Relaxed crystal structures

GdPd3 (Pm-3m), relaxed in PBE:
{"group": "Pm-3m", "cell": {"a": 4.149}, "sites": [["Gd", "1a", 0, 0, 0], ["Pd", "3c", 0, 0.5, 0.5]]}

ScAl3 (Pm-3m), relaxed in PBE:
{"group": "Pm-3m", "cell": {"a": 4.106}, "sites": [["Sc", "1a", 0, 0, 0], ["Al", "3c", 0, 0.5, 0.5]]}
